Relaxed structures: F-43m GaP(111)B on C2/m BiS2(10-1)

8 cells of GaP(111)B on 2 of BiS2(10-1), with [10-1] along [010]; the film is strained by +4.7% and −4.5% in the plane and +0.1% along its normal. The learned potential PET-MAD placed the film on the substrate, for up to three pairs of terminations. DFT then relaxed up to 6 Å on each side of the interface, with the rest of the substrate held and the rest of the film rigid, and the same atoms of each slab alone.

The interface (32 Bi, 64 Ga, 64 P and 64 S atoms), relaxed in r2SCAN+rVV10:
224
Lattice="8.0466 0 0 0 12.7182 0 0 0 60.48" pbc="T T F"
S 4.004 5.043 6.941
S 8.027 5.043 6.941
Bi 0.012 1.277 7.119
Bi 4.036 1.277 7.119
S 4.008 11.675 7.692
S 8.032 11.675 7.692
Bi 1.976 6.071 8.322
Bi 6 6.071 8.322
S 4.017 8.27 8.305
S 8.041 8.27 8.305
S 2.025 1.565 8.922
S 6.048 1.565 8.922
S 2.011 3.389 9.833
S 6.034 3.389 9.833
S 0.005 9.079 10.211
S 4.028 9.079 10.211
Bi 2.012 11.151 10.28
Bi 6.036 11.151 10.28
S 0.001 5.838 10.873
S 4.024 5.838 10.873
S 0 0.152 11.347
S 4.024 0.152 11.347
Bi 4.022 3.402 11.873
Bi 8.046 3.402 11.873
Bi 2.012 7.021 12.443
Bi 6.035 7.021 12.443
S 2.012 10.306 12.834
S 6.035 10.306 12.834
S 2.012 4.579 13.383
S 6.035 4.579 13.383
Bi 0 11.963 13.803
Bi 4.023 11.963 13.803
S 2.012 1.344 13.935
S 6.035 1.344 13.935
S 0 7.094 14.46
S 4.023 7.094 14.46
S 0 8.923 15.39
S 4.023 8.923 15.39
S 2.012 1.956 15.915
S 6.035 1.956 15.915
Bi 0 4.054 16.047
Bi 4.023 4.054 16.047
S 2.012 11.439 16.467
S 6.035 11.439 16.467
S 2.012 5.711 17.015
S 6.035 5.711 17.015
Bi 2.012 8.997 17.407
Bi 6.035 8.997 17.407
Bi 0 12.555 18.107
Bi 4.023 12.555 18.107
S 0 3.122 18.499
S 4.023 3.122 18.499
S 0 10.113 19.047
S 4.023 10.113 19.047
Bi 2.012 4.78 19.467
Bi 6.035 4.78 19.467
S 0 6.878 19.599
S 4.023 6.878 19.599
S 2.012 12.629 20.124
S 6.035 12.629 20.124
S 2.012 1.739 21.054
S 6.035 1.739 21.054
S 0 7.49 21.579
S 4.023 7.49 21.579
Bi 2.012 9.588 21.711
Bi 6.035 9.588 21.711
S 0 4.255 22.131
S 4.023 4.255 22.131
S 0 11.246 22.68
S 4.023 11.246 22.68
Bi 0 1.813 23.071
Bi 4.023 1.813 23.071
Bi 2.006 5.545 23.743
Bi 6.022 5.596 23.65
S 5.982 8.654 24.136
S 2.151 8.656 24.196
S 1.913 3.035 24.725
S 6.086 3.05 24.754
Bi 4.133 10.415 25.18
Bi 0.108 10.142 25.287
S 2.013 12.381 25.262
S 4.072 5.882 25.525
S 6.293 12.431 25.625
S 7.968 5.7 25.66
Bi 4.281 3.527 26.608
S 7.802 7.52 26.551
S 2.289 0.492 27.148
Bi 0.495 2.315 27.283
S 6.452 0.435 27.594
S 0.929 10.204 28.121
S 5.182 10.209 28.148
S 2.738 6.693 28.303
S 5.534 4.508 28.578
Bi 5.366 7.765 28.803
Ga 7.124 11.232 28.968
Bi 0.625 7.772 29.336
S 2.153 2.779 29.42
Ga 3.484 4.883 29.557
P 3.61 11.722 31.029
P 5.608 2.147 31.17
P 7.677 5.393 31.246
P 7.502 11.738 31.252
P 5.574 8.473 31.408
P 1.625 2.277 31.465
P 1.595 8.526 31.643
P 3.601 5.339 31.758
Ga 1.667 12.632 31.931
Ga 5.457 0.036 32.097
Ga 7.492 3.208 32.088
Ga 3.627 9.709 32.111
Ga 7.584 9.585 32.184
Ga 3.784 3.072 32.309
Ga 5.751 6.309 32.257
Ga 1.482 6.295 32.381
P 1.547 12.682 34.389
P 7.622 3.123 34.482
P 3.585 9.499 34.492
P 7.578 9.51 34.54
P 5.588 12.661 34.482
P 3.6 3.091 34.627
P 5.617 6.3 34.592
P 1.575 6.299 34.68
Ga 3.572 0.883 35.307
Ga 7.597 0.931 35.282
Ga 1.564 4.084 35.336
Ga 5.629 4.098 35.333
Ga 3.604 7.324 35.324
Ga 7.605 7.321 35.345
Ga 1.573 10.512 35.283
Ga 5.572 10.505 35.321
P 3.584 0.9 37.674
P 7.607 0.9 37.674
P 1.572 4.08 37.674
P 5.595 4.08 37.674
P 3.584 7.259 37.674
P 7.607 7.259 37.674
P 1.572 10.439 37.674
P 5.595 10.439 37.674
Ga 1.572 1.905 38.46
Ga 5.596 1.905 38.46
Ga 3.584 5.085 38.46
Ga 7.607 5.085 38.46
Ga 1.572 8.264 38.46
Ga 5.596 8.264 38.46
Ga 3.584 11.444 38.46
Ga 7.607 11.444 38.46
P 1.572 1.96 40.814
P 5.595 1.96 40.814
P 3.584 5.14 40.814
P 7.607 5.14 40.814
P 1.572 8.319 40.814
P 5.595 8.319 40.814
P 3.584 11.499 40.814
P 7.607 11.499 40.814
Ga 3.584 2.965 41.6
Ga 7.607 2.965 41.6
Ga 1.572 6.144 41.6
Ga 5.596 6.144 41.6
Ga 3.584 9.324 41.6
Ga 7.607 9.324 41.6
Ga 1.572 12.504 41.6
Ga 5.596 12.504 41.6
P 3.584 3.02 43.954
P 7.607 3.02 43.954
P 1.572 6.199 43.954
P 5.595 6.199 43.954
P 3.584 9.379 43.954
P 7.607 9.379 43.954
P 1.572 12.559 43.954
P 5.595 12.559 43.954
Ga 3.584 0.845 44.74
Ga 7.607 0.845 44.74
Ga 1.572 4.025 44.74
Ga 5.596 4.025 44.74
Ga 3.584 7.204 44.74
Ga 7.607 7.204 44.74
Ga 1.572 10.384 44.74
Ga 5.596 10.384 44.74
P 3.584 0.9 47.094
P 7.607 0.9 47.094
P 1.572 4.08 47.094
P 5.595 4.08 47.094
P 3.584 7.259 47.094
P 7.607 7.259 47.094
P 1.572 10.439 47.094
P 5.595 10.439 47.094
Ga 1.572 1.905 47.88
Ga 5.596 1.905 47.88
Ga 3.584 5.085 47.88
Ga 7.607 5.085 47.88
Ga 1.572 8.264 47.88
Ga 5.596 8.264 47.88
Ga 3.584 11.444 47.88
Ga 7.607 11.444 47.88
P 1.571 1.846 50.22
P 5.595 1.846 50.219
P 3.583 5.015 50.236
P 7.606 5.052 50.227
P 1.571 8.205 50.219
P 5.594 8.205 50.22
P 3.582 11.411 50.227
P 7.606 11.374 50.236
Ga 3.583 2.82 51.047
Ga 7.606 2.855 50.953
Ga 1.573 6.028 51.045
Ga 5.592 6.028 51.044
Ga 3.583 9.214 50.953
Ga 7.606 9.179 51.047
Ga 1.569 12.387 51.044
Ga 5.597 12.387 51.045
P 3.58 2.451 53.42
P 7.605 2.809 53.36
P 1.426 6.102 53.439
P 5.734 6.098 53.438
P 7.604 8.81 53.42
P 3.582 9.168 53.36
P 1.71 12.457 53.438
P 5.449 12.461 53.439
Ga 7.605 0.483 53.521
Ga 1.732 3.849 53.536
Ga 5.43 3.845 53.538
Ga 3.581 6.842 53.521
Ga 1.407 10.204 53.538
Ga 5.755 10.208 53.536

The strained slab of F-43m GaP(111)B alone (64 Ga and 64 P atoms), relaxed in r2SCAN+rVV10:
128
Lattice="8.0466 0 0 0 12.7182 0 0 0 38.4" pbc="T T F"
Ga 1.587 4.283 7.557
Ga 5.609 10.643 7.557
P 5.609 2.182 8.5
P 1.586 8.541 8.499
P 3.46 5.292 8.697
P 7.76 5.291 8.695
P 3.735 11.65 8.695
P 7.482 11.651 8.697
P 1.586 2.253 8.78
P 5.609 8.613 8.78
Ga 5.61 6.309 9.143
Ga 1.585 12.668 9.143
Ga 5.608 0.164 9.596
Ga 3.732 3.107 9.568
Ga 7.487 3.106 9.567
Ga 1.586 6.523 9.595
Ga 3.463 9.466 9.567
Ga 7.755 9.466 9.568
P 5.608 6.285 11.649
P 1.585 12.644 11.649
P 3.598 3.125 11.898
P 7.617 3.125 11.898
P 1.585 6.319 11.909
P 3.594 9.484 11.898
P 7.622 9.485 11.898
P 5.608 12.678 11.91
Ga 3.565 0.921 12.609
Ga 7.651 0.921 12.609
Ga 1.584 4.119 12.626
Ga 5.608 4.139 12.617
Ga 3.628 7.28 12.609
Ga 7.588 7.28 12.609
Ga 1.585 10.499 12.617
Ga 5.608 10.477 12.626
P 3.594 0.887 14.972
P 7.618 0.887 14.972
P 1.583 4.067 14.972
P 5.606 4.067 14.972
P 3.594 7.246 14.972
P 7.618 7.246 14.972
P 1.583 10.426 14.972
P 5.606 10.426 14.972
Ga 1.583 1.892 15.758
Ga 5.606 1.892 15.758
Ga 3.594 5.072 15.758
Ga 7.618 5.072 15.758
Ga 1.583 8.251 15.758
Ga 5.606 8.251 15.758
Ga 3.594 11.431 15.758
Ga 7.618 11.431 15.758
P 1.583 1.947 18.112
P 5.606 1.947 18.112
P 3.594 5.127 18.112
P 7.618 5.127 18.112
P 1.583 8.306 18.112
P 5.606 8.306 18.112
P 3.594 11.486 18.112
P 7.618 11.486 18.112
Ga 3.594 2.952 18.898
Ga 7.618 2.952 18.898
Ga 1.583 6.132 18.898
Ga 5.606 6.132 18.898
Ga 3.594 9.311 18.898
Ga 7.618 9.311 18.898
Ga 1.583 12.491 18.898
Ga 5.606 12.491 18.898
P 3.594 3.007 21.252
P 7.618 3.007 21.252
P 1.583 6.187 21.252
P 5.606 6.187 21.252
P 3.594 9.366 21.252
P 7.618 9.366 21.252
P 1.583 12.546 21.252
P 5.606 12.546 21.252
Ga 3.594 0.832 22.038
Ga 7.618 0.832 22.038
Ga 1.583 4.012 22.038
Ga 5.606 4.012 22.038
Ga 3.594 7.192 22.038
Ga 7.618 7.192 22.038
Ga 1.583 10.371 22.038
Ga 5.606 10.371 22.038
P 3.594 0.887 24.392
P 7.618 0.887 24.392
P 1.583 4.067 24.392
P 5.606 4.067 24.392
P 3.594 7.246 24.392
P 7.618 7.246 24.392
P 1.583 10.426 24.392
P 5.606 10.426 24.392
Ga 1.583 1.892 25.178
Ga 5.606 1.892 25.178
Ga 3.594 5.072 25.178
Ga 7.618 5.072 25.178
Ga 1.583 8.251 25.178
Ga 5.606 8.251 25.178
Ga 3.594 11.431 25.178
Ga 7.618 11.431 25.178
P 1.581 1.833 27.517
P 5.605 1.833 27.517
P 3.593 5.002 27.534
P 7.616 5.039 27.524
P 1.582 8.192 27.517
P 5.604 8.192 27.517
P 3.593 11.398 27.524
P 7.617 11.361 27.534
Ga 3.593 2.807 28.344
Ga 7.617 2.842 28.251
Ga 1.584 6.015 28.343
Ga 5.602 6.015 28.342
Ga 3.593 9.201 28.251
Ga 7.617 9.166 28.344
Ga 1.579 12.374 28.342
Ga 5.607 12.374 28.343
P 3.591 2.438 30.718
P 7.616 2.796 30.658
P 1.436 6.089 30.737
P 5.744 6.085 30.735
P 7.614 8.797 30.718
P 3.592 9.155 30.658
P 1.721 12.444 30.735
P 5.459 12.448 30.737
Ga 7.615 0.47 30.819
Ga 1.742 3.836 30.834
Ga 5.441 3.833 30.836
Ga 3.592 6.829 30.819
Ga 1.417 10.192 30.836
Ga 5.765 10.195 30.834

The interface (32 Bi, 64 Ga, 64 P and 64 S atoms), relaxed in r2SCAN+rVV10:
224
Lattice="8.0466 0 0 0 12.7182 0 0 0 61.44" pbc="T T F"
S 4.004 5.043 6.819
S 8.027 5.043 6.819
Bi 0.012 1.277 6.997
Bi 4.036 1.277 6.997
S 4.008 11.675 7.57
S 8.032 11.675 7.57
Bi 1.976 6.071 8.2
Bi 6 6.071 8.2
S 4.017 8.27 8.183
S 8.041 8.27 8.183
S 2.025 1.565 8.8
S 6.048 1.565 8.8
S 2.011 3.389 9.711
S 6.034 3.389 9.711
S 0.005 9.079 10.089
S 4.028 9.079 10.089
Bi 2.012 11.151 10.158
Bi 6.036 11.151 10.158
S 0.001 5.838 10.752
S 4.024 5.838 10.752
S 0 0.152 11.225
S 4.024 0.152 11.225
Bi 4.022 3.402 11.751
Bi 8.046 3.402 11.751
Bi 2.012 7.021 12.321
Bi 6.035 7.021 12.321
S 2.012 10.306 12.713
S 6.035 10.306 12.713
S 2.012 4.579 13.261
S 6.035 4.579 13.261
Bi 0 11.963 13.681
Bi 4.023 11.963 13.681
S 2.012 1.344 13.813
S 6.035 1.344 13.813
S 0 7.094 14.338
S 4.023 7.094 14.338
S 0 8.923 15.268
S 4.023 8.923 15.268
S 2.012 1.956 15.793
S 6.035 1.956 15.793
Bi 0 4.054 15.925
Bi 4.023 4.054 15.925
S 2.012 11.439 16.345
S 6.035 11.439 16.345
S 2.012 5.711 16.894
S 6.035 5.711 16.894
Bi 2.012 8.997 17.285
Bi 6.035 8.997 17.285
Bi 0 12.555 17.985
Bi 4.023 12.555 17.985
S 0 3.122 18.377
S 4.023 3.122 18.377
S 0 10.113 18.925
S 4.023 10.113 18.925
Bi 2.012 4.78 19.345
Bi 6.035 4.78 19.345
S 0 6.878 19.477
S 4.023 6.878 19.477
S 2.012 12.629 20.003
S 6.035 12.629 20.003
S 2.012 1.739 20.932
S 6.035 1.739 20.932
S 0 7.49 21.457
S 4.023 7.49 21.457
Bi 2.012 9.588 21.589
Bi 6.035 9.588 21.589
S 0 4.255 22.009
S 4.023 4.255 22.009
S 0 11.246 22.558
S 4.023 11.246 22.558
Bi 0 1.813 22.949
Bi 4.023 1.813 22.949
Bi 2.012 5.325 23.658
Bi 6.035 5.287 23.71
S 2.011 8.623 24.018
S 6.034 8.645 23.992
S 2.011 2.894 24.626
S 6.035 2.866 24.655
Bi 0.008 10.207 25.002
Bi 4.014 10.207 25.002
S 2.011 12.348 25.221
S 6.034 12.395 25.245
S 0.041 5.477 25.657
S 3.982 5.477 25.656
S 4.104 7.412 26.362
S 7.962 7.412 26.362
S 6.032 0.172 27.244
S 2.01 0.032 27.253
Bi 4.027 1.965 27.65
Bi 8.037 1.965 27.651
S 6.033 9.714 27.732
S 2.01 9.667 28.122
S 6.033 3.944 28.272
Bi 2.009 6.987 28.338
Bi 6.033 7.25 28.342
Ga 6.031 10.519 29.849
P 2.009 10.434 30.088
P 4.022 1.063 30.175
P 8.042 1.062 30.175
S 2.009 4.168 30.199
P 0.1 7.439 30.234
P 3.918 7.44 30.234
P 6.032 4.194 30.37
Ga 0 11.401 30.805
Ga 4.017 11.402 30.805
Ga 2.009 2.017 31.06
Ga 6.032 1.988 31.107
Ga 0.034 5.306 31.073
Ga 3.984 5.306 31.073
Ga 2.009 8.406 31.252
P 6.032 8.379 33.078
P 0.015 11.518 33.219
P 4.003 11.518 33.219
P 2.009 1.98 33.379
P 6.032 1.968 33.414
P 4.027 5.182 33.392
P 8.037 5.182 33.393
P 2.009 8.406 33.526
Ga 4.019 2.993 34.138
Ga 8.045 2.993 34.138
Ga 2.009 6.179 34.139
Ga 6.032 6.316 34.103
Ga 4.143 9.326 34.102
Ga 7.921 9.326 34.102
Ga 2.009 12.471 34.099
Ga 6.032 12.46 34.084
P 4.021 2.949 36.47
P 8.044 2.949 36.47
P 2.009 6.128 36.47
P 6.032 6.128 36.47
P 4.021 9.308 36.47
P 8.044 9.308 36.47
P 2.009 12.487 36.47
P 6.032 12.487 36.47
Ga 4.021 0.774 37.257
Ga 8.044 0.774 37.257
Ga 2.009 3.954 37.257
Ga 6.032 3.954 37.257
Ga 4.021 7.133 37.257
Ga 8.044 7.133 37.257
Ga 2.009 10.313 37.257
Ga 6.032 10.313 37.257
P 4.021 0.829 39.61
P 8.044 0.829 39.61
P 2.009 4.009 39.61
P 6.032 4.009 39.61
P 4.021 7.188 39.61
P 8.044 7.188 39.61
P 2.009 10.368 39.61
P 6.032 10.368 39.61
Ga 2.009 1.834 40.397
Ga 6.032 1.834 40.397
Ga 4.021 5.014 40.397
Ga 8.044 5.014 40.397
Ga 2.009 8.193 40.397
Ga 6.032 8.193 40.397
Ga 4.021 11.373 40.397
Ga 8.044 11.373 40.397
P 2.009 1.889 42.75
P 6.032 1.889 42.75
P 4.021 5.068 42.75
P 8.044 5.068 42.75
P 2.009 8.248 42.75
P 6.032 8.248 42.75
P 4.021 11.428 42.75
P 8.044 11.428 42.75
Ga 4.021 2.894 43.536
Ga 8.044 2.894 43.536
Ga 2.009 6.073 43.536
Ga 6.032 6.073 43.536
Ga 4.021 9.253 43.536
Ga 8.044 9.253 43.536
Ga 2.009 12.432 43.536
Ga 6.032 12.432 43.536
P 4.021 2.949 45.89
P 8.044 2.949 45.89
P 2.009 6.128 45.89
P 6.032 6.128 45.89
P 4.021 9.308 45.89
P 8.044 9.308 45.89
P 2.009 12.487 45.89
P 6.032 12.487 45.89
Ga 4.021 0.774 46.677
Ga 8.044 0.774 46.677
Ga 2.009 3.954 46.677
Ga 6.032 3.954 46.677
Ga 4.021 7.133 46.677
Ga 8.044 7.133 46.677
Ga 2.009 10.313 46.677
Ga 6.032 10.313 46.677
P 0.056 0.683 49.011
P 3.928 0.688 49.017
P 6.021 3.938 49.019
P 4.079 7.042 49.011
P 7.951 7.048 49.017
P 1.998 10.297 49.019
P 2.006 3.898 49.093
P 6.029 10.257 49.093
Ga 6.022 1.682 49.396
Ga 1.999 8.041 49.396
Ga 1.993 1.739 49.948
Ga 0.005 4.88 49.906
Ga 4.006 4.886 49.932
Ga 6.016 8.098 49.948
Ga 4.029 11.239 49.906
Ga 8.029 11.245 49.932
P 6.009 1.66 51.602
P 1.986 8.019 51.602
P 1.984 1.768 52.408
P 0.039 4.818 52.378
P 3.987 4.822 52.406
P 6.007 8.127 52.408
P 4.062 11.177 52.378
P 8.01 11.181 52.406
Ga 6.043 5.851 52.712
Ga 2.02 12.21 52.712
Ga 4.314 2.507 52.995
Ga 7.655 2.553 53.049
Ga 2.018 6.18 52.993
Ga 0.291 8.866 52.995
Ga 3.632 8.912 53.049
Ga 6.041 12.539 52.993
P 5.985 1.682 54.604
P 1.961 8.041 54.604

The strained slab of F-43m GaP(111)B alone (64 Ga and 64 P atoms), relaxed in r2SCAN+rVV10:
128
Lattice="8.0466 0 0 0 12.7182 0 0 0 38.4" pbc="T T F"
P 6.029 4.165 6.912
P 2.006 10.524 6.912
P 4.055 1.129 6.967
P 8.004 1.129 6.968
P 0.032 7.488 6.968
P 3.981 7.488 6.968
Ga 2.006 1.681 7.943
Ga 4.483 5.487 7.942
Ga 7.576 5.487 7.942
Ga 6.029 8.04 7.943
Ga 0.46 11.846 7.942
Ga 3.553 11.846 7.942
Ga 6.029 2.075 7.96
Ga 2.006 8.435 7.96
P 0.018 5.216 10.232
P 3.994 5.216 10.232
P 4.041 11.575 10.232
P 8.017 11.575 10.232
P 2.006 2.11 10.258
P 6.029 2.055 10.294
P 2.006 8.415 10.294
P 6.029 8.469 10.259
Ga 4.039 3.042 11.042
Ga 8.019 3.042 11.042
Ga 2.006 6.237 11.031
Ga 6.029 6.241 11.017
Ga 0.016 9.401 11.042
Ga 3.996 9.401 11.042
Ga 2.006 12.6 11.017
Ga 6.029 12.596 11.03
P 4.017 3.007 13.388
P 8.04 3.007 13.388
P 2.005 6.187 13.388
P 6.029 6.187 13.388
P 4.017 9.367 13.388
P 8.04 9.367 13.388
P 2.005 12.546 13.388
P 6.029 12.546 13.388
Ga 4.017 0.833 14.175
Ga 8.04 0.833 14.175
Ga 2.005 4.012 14.175
Ga 6.029 4.012 14.175
Ga 4.017 7.192 14.175
Ga 8.04 7.192 14.175
Ga 2.005 10.372 14.175
Ga 6.029 10.372 14.175
P 4.017 0.888 16.528
P 8.04 0.888 16.528
P 2.005 4.067 16.528
P 6.029 4.067 16.528
P 4.017 7.247 16.528
P 8.04 7.247 16.528
P 2.005 10.426 16.528
P 6.029 10.426 16.528
Ga 2.005 1.893 17.315
Ga 6.029 1.893 17.315
Ga 4.017 5.072 17.315
Ga 8.04 5.072 17.315
Ga 2.005 8.252 17.315
Ga 6.029 8.252 17.315
Ga 4.017 11.431 17.315
Ga 8.04 11.431 17.315
P 2.005 1.948 19.668
P 6.029 1.948 19.668
P 4.017 5.127 19.668
P 8.04 5.127 19.668
P 2.005 8.307 19.668
P 6.029 8.307 19.668
P 4.017 11.486 19.668
P 8.04 11.486 19.668
Ga 4.017 2.953 20.455
Ga 8.04 2.953 20.455
Ga 2.005 6.132 20.455
Ga 6.029 6.132 20.455
Ga 4.017 9.312 20.455
Ga 8.04 9.312 20.455
Ga 2.005 12.491 20.455
Ga 6.029 12.491 20.455
P 4.017 3.007 22.808
P 8.04 3.007 22.808
P 2.005 6.187 22.808
P 6.029 6.187 22.808
P 4.017 9.367 22.808
P 8.04 9.367 22.808
P 2.005 12.546 22.808
P 6.029 12.546 22.808
Ga 4.017 0.833 23.595
Ga 8.04 0.833 23.595
Ga 2.005 4.012 23.595
Ga 6.029 4.012 23.595
Ga 4.017 7.192 23.595
Ga 8.04 7.192 23.595
Ga 2.005 10.372 23.595
Ga 6.029 10.372 23.595
P 0.052 0.741 25.929
P 3.924 0.747 25.936
P 6.017 3.997 25.937
P 4.075 7.101 25.929
P 7.948 7.106 25.936
P 1.994 10.356 25.937
P 2.002 3.957 26.011
P 6.026 10.316 26.011
Ga 6.019 1.741 26.314
Ga 1.996 8.1 26.314
Ga 0.002 4.939 26.824
Ga 4.002 4.945 26.85
Ga 4.025 11.298 26.824
Ga 8.025 11.304 26.85
Ga 1.99 1.798 26.866
Ga 6.013 8.157 26.866
P 6.005 1.719 28.52
P 1.982 8.078 28.52
P 1.98 1.827 29.326
P 0.035 4.877 29.296
P 3.983 4.881 29.324
P 6.003 8.186 29.326
P 4.059 11.236 29.296
P 8.007 11.24 29.324
Ga 6.039 5.91 29.63
Ga 2.016 12.269 29.63
Ga 4.311 2.566 29.913
Ga 2.014 6.239 29.911
Ga 0.287 8.925 29.913
Ga 6.037 12.598 29.911
Ga 7.652 2.612 29.967
Ga 3.628 8.971 29.967
P 5.981 1.74 31.522
P 1.958 8.1 31.522
